Relaxed surfaces of Hf4N5 (C2/m)

Miller indices refer to the conventional cell with roughly a = 10.5 Å, b = 3.2 Å, c = 7.8 Å, beta = 119.5°. A slab's termination, or an adsorbate's site, needn't be the most stable one. Unless it was free, the lattice is the bulk crystal's, which may come from another functional.

A (201) slab (12 Hf and 15 N atoms), relaxed in r2SCAN:
27
Lattice="3.1819 0 0 1.5909 11.7331 0 0 0 23.4631" pbc="T T F"
N 3.182 0.908 7.554
Hf 3.182 11.394 8.001
N 1.591 9.72 8.054
Hf 3.182 8.335 8.543
N 1.591 6.707 8.694
Hf 3.182 5.196 9.005
Hf 3.182 2.024 9.222
N 1.591 3.648 9.184
N 1.591 0.649 9.825
N 3.182 8.504 10.552
Hf 1.591 7.098 11.046
N 3.182 5.485 11.07
Hf 1.591 3.956 11.59
N 3.182 2.404 11.732
Hf 1.591 0.852 11.873
Hf 3.182 9.444 12.417
N 1.591 11.057 12.393
N 1.591 8.038 12.911
N 1.591 4.16 13.638
Hf 3.182 2.785 14.241
N 1.591 1.161 14.28
Hf 1.591 11.346 14.458
N 3.182 9.834 14.769
Hf 1.591 8.207 14.92
N 3.182 6.821 15.409
Hf 1.591 5.147 15.462
N 3.182 3.901 15.909

A (201) slab with O added as an adsorbate (24 Hf, 30 N and 1 O atoms), relaxed in r2SCAN with the first 34 atoms held:
55
Lattice="6.3637 0 0 1.5909 11.7331 0 0 0 23.4631" pbc="T T F"
N 3.182 0.908 6.304
N 6.364 0.908 6.304
N 1.591 9.72 6.804
N 4.773 9.72 6.804
Hf 3.182 11.394 6.751
Hf 6.364 11.394 6.751
Hf 3.182 8.335 7.293
Hf 6.364 8.335 7.293
N 1.591 6.707 7.444
N 4.773 6.707 7.444
Hf 3.182 5.196 7.755
Hf 6.364 5.196 7.755
N 1.591 3.648 7.934
N 4.773 3.648 7.934
Hf 3.182 2.024 7.972
Hf 6.364 2.024 7.972
N 1.591 0.649 8.575
N 4.773 0.649 8.575
N 3.182 8.504 9.302
N 6.364 8.504 9.302
N 3.182 5.485 9.82
N 6.364 5.485 9.82
Hf 1.591 7.098 9.796
Hf 4.773 7.098 9.796
Hf 1.591 3.956 10.34
Hf 4.773 3.956 10.34
N 3.182 2.404 10.482
N 6.364 2.404 10.482
Hf 1.591 0.852 10.623
Hf 4.773 0.852 10.623
N 1.591 11.057 11.143
N 4.773 11.057 11.143
Hf 3.182 9.444 11.167
Hf 6.364 9.444 11.167
N 4.773 7.996 11.601
N 1.591 8.071 11.638
N 1.593 4.156 12.372
N 4.771 4.156 12.383
Hf 3.18 2.794 13.013
Hf 6.365 2.771 13.02
N 1.589 1.161 13.056
N 4.775 1.162 13.059
Hf 4.773 11.338 13.182
N 3.327 9.796 13.289
N 6.218 9.796 13.289
Hf 1.591 11.273 13.477
Hf 4.773 8.181 13.612
Hf 1.591 8.346 13.88
Hf 1.59 5.207 14.174
Hf 4.774 5.158 14.226
N 3.167 6.863 14.17
N 6.378 6.861 14.171
N 3.173 3.944 14.65
N 6.373 3.938 14.647
O 1.591 10.086 15.046
